Relaxed structures from a DFT study of SiClCH3 adsorbed on Si-terminated CoSi2(111)

They can include metastable forms and reference structures, such as a clean host or a free molecule. Learned potentials proposed many of the starting structures, and made any amorphous part.

A slab (CClCo36H3Si73), relaxed in rev-vdW-DF2 with the first 54 atoms held:
114
Lattice="11.3475 0 0 -5.6737 9.8272 0 0 0 27.5" pbc="T T F"
Si 0 2.184 6
Si 3.783 2.184 6
Si 7.565 2.184 6
Si -1.891 5.46 6
Si 1.891 5.46 6
Si 5.674 5.46 6
Si -3.782 8.735 6
Si 0 8.735 6
Si 3.783 8.735 6
Co 1.891 1.092 6.772
Co 5.674 1.092 6.772
Co 9.456 1.092 6.772
Co 0 4.368 6.772
Co 3.783 4.368 6.772
Co 7.565 4.368 6.772
Co -1.891 7.643 6.772
Co 1.891 7.643 6.772
Co 5.674 7.643 6.772
Si 0 0 7.544
Si 3.783 0 7.544
Si 7.565 0 7.544
Si -1.891 3.276 7.544
Si 1.891 3.276 7.544
Si 5.674 3.276 7.544
Si -3.783 6.552 7.544
Si 0 6.552 7.544
Si 3.783 6.552 7.544
Si 1.891 1.092 9.088
Si 5.674 1.092 9.088
Si 9.456 1.092 9.088
Si 0 4.368 9.088
Si 3.783 4.368 9.088
Si 7.565 4.368 9.088
Si -1.891 7.643 9.088
Si 1.891 7.643 9.088
Si 5.674 7.643 9.088
Co 0 0 9.861
Co 3.783 0 9.861
Co 7.565 0 9.861
Co -1.891 3.276 9.861
Co 1.891 3.276 9.861
Co 5.674 3.276 9.861
Co -3.783 6.552 9.861
Co 0 6.552 9.861
Co 3.783 6.552 9.861
Si 0 2.184 10.633
Si 3.783 2.184 10.633
Si 7.565 2.184 10.633
Si -1.891 5.46 10.633
Si 1.891 5.46 10.633
Si 5.674 5.46 10.633
Si -3.782 8.735 10.633
Si 0 8.735 10.633
Si 3.783 8.735 10.633
Si -1.866 3.26 12.188
Si 1.923 3.261 12.192
Si 5.698 3.262 12.178
Si -3.764 6.528 12.196
Si 0.036 6.529 12.193
Si 3.813 6.53 12.192
Si -5.647 9.811 12.186
Si -1.864 9.822 12.196
Si 1.919 9.813 12.189
Co 0.024 2.17 12.934
Co 7.588 2.171 12.939
Co -1.863 5.443 12.933
Co 1.927 5.44 12.945
Co -3.76 8.721 12.933
Co 0.027 8.717 12.928
Co 3.808 8.719 12.935
Co 3.81 2.182 12.959
Co 5.691 5.436 12.959
Si 1.914 1.083 13.706
Si 5.696 1.079 13.704
Si 9.479 1.079 13.7
Si 0.024 4.354 13.711
Si 7.587 4.354 13.709
Si -1.872 7.633 13.702
Si 1.913 7.631 13.71
Si 5.694 7.628 13.711
Si 3.802 4.356 13.763
Si 0.005 2.17 15.239
Si 7.604 2.162 15.24
Si -1.872 5.447 15.244
Si -3.772 8.729 15.246
Si 0.017 8.726 15.239
Si 3.797 8.739 15.24
Si 3.811 2.207 15.282
Si 5.672 5.425 15.278
Si 1.907 5.453 15.253
Co 1.909 1.089 16.004
Co 5.691 1.082 16
Co 9.473 1.082 16.011
Co 0.019 4.366 16.02
Co 7.58 4.355 16.009
Co -1.874 7.636 16.005
Co 1.9 7.633 16.017
Co 5.681 7.628 16.015
Co 3.755 4.39 16.179
Si 1.848 3.248 16.677
Si -1.873 3.271 16.686
Si -3.759 6.556 16.652
Si -0.002 6.555 16.693
Si 3.773 6.605 16.685
Si -5.656 9.819 16.689
Si -1.882 9.813 16.666
Si 1.9 9.817 16.682
Si 5.774 3.202 16.761
Si 4.304 4.21 18.347
H 5.784 6.078 19.091
Cl 3.286 2.857 19.592
C 5.093 5.381 19.583
H 4.309 5.961 20.095
H 5.635 4.791 20.336

A slab (CClCo36H3Si73), relaxed in rev-vdW-DF2 with the first 54 atoms held:
114
Lattice="11.3475 0 0 -5.6737 9.8272 0 0 0 27.5" pbc="T T F"
Si 0 2.184 6
Si 3.783 2.184 6
Si 7.565 2.184 6
Si -1.891 5.46 6
Si 1.891 5.46 6
Si 5.674 5.46 6
Si -3.782 8.735 6
Si 0 8.735 6
Si 3.783 8.735 6
Co 1.891 1.092 6.772
Co 5.674 1.092 6.772
Co 9.456 1.092 6.772
Co 0 4.368 6.772
Co 3.783 4.368 6.772
Co 7.565 4.368 6.772
Co -1.891 7.643 6.772
Co 1.891 7.643 6.772
Co 5.674 7.643 6.772
Si 0 0 7.544
Si 3.783 0 7.544
Si 7.565 0 7.544
Si -1.891 3.276 7.544
Si 1.891 3.276 7.544
Si 5.674 3.276 7.544
Si -3.783 6.552 7.544
Si 0 6.552 7.544
Si 3.783 6.552 7.544
Si 1.891 1.092 9.088
Si 5.674 1.092 9.088
Si 9.456 1.092 9.088
Si 0 4.368 9.088
Si 3.783 4.368 9.088
Si 7.565 4.368 9.088
Si -1.891 7.643 9.088
Si 1.891 7.643 9.088
Si 5.674 7.643 9.088
Co 0 0 9.861
Co 3.783 0 9.861
Co 7.565 0 9.861
Co -1.891 3.276 9.861
Co 1.891 3.276 9.861
Co 5.674 3.276 9.861
Co -3.783 6.552 9.861
Co 0 6.552 9.861
Co 3.783 6.552 9.861
Si 0 2.184 10.633
Si 3.783 2.184 10.633
Si 7.565 2.184 10.633
Si -1.891 5.46 10.633
Si 1.891 5.46 10.633
Si 5.674 5.46 10.633
Si -3.782 8.735 10.633
Si 0 8.735 10.633
Si 3.783 8.735 10.633
Si -1.861 3.268 12.193
Si 1.922 3.255 12.187
Si 5.702 3.257 12.188
Si -3.753 6.539 12.192
Si 0.027 6.535 12.193
Si 3.811 6.53 12.186
Si -5.635 9.805 12.196
Si -1.865 9.806 12.179
Si 1.91 9.802 12.196
Co 0.027 2.17 12.933
Co 3.809 2.165 12.941
Co 7.594 2.169 12.927
Co 1.917 5.44 12.932
Co 5.7 5.443 12.936
Co -1.867 5.456 12.943
Co 3.811 8.713 12.932
Co -3.746 8.718 12.96
Co 0.011 8.715 12.958
Si 1.913 1.082 13.71
Si 5.697 1.08 13.704
Si 9.478 1.076 13.701
Si 0.02 4.357 13.711
Si 3.803 4.357 13.704
Si 7.586 4.354 13.711
Si 1.908 7.63 13.703
Si 5.699 7.631 13.714
Si -1.871 7.629 13.763
Si 0.021 2.172 15.245
Si 3.801 2.195 15.242
Si 7.584 2.167 15.238
Si 1.92 5.434 15.239
Si 5.682 5.433 15.242
Si 3.803 8.711 15.246
Si -1.876 5.442 15.252
Si -3.735 8.717 15.278
Si -0.016 8.714 15.281
Co 1.913 1.079 16.01
Co 5.691 1.08 15.999
Co 9.472 1.077 16.002
Co 7.587 4.347 16.018
Co 0.009 4.352 16.019
Co 3.799 4.357 16.016
Co 1.902 7.629 16
Co 5.701 7.625 16.018
Co -1.883 7.576 16.175
Si 9.467 3.248 16.69
Si 1.898 3.271 16.689
Si 5.691 3.264 16.684
Si 0.06 6.503 16.675
Si 3.792 6.547 16.695
Si 7.537 6.488 16.688
Si 1.912 9.818 16.664
Si 5.67 9.82 16.656
Si 3.813 0.098 16.763
Si -2.022 8.146 18.346
H -4.378 8.526 19.089
Cl -0.35 7.907 19.597
C -3.43 8.265 19.579
H -3.553 7.301 20.096
H -3.179 9.029 20.328
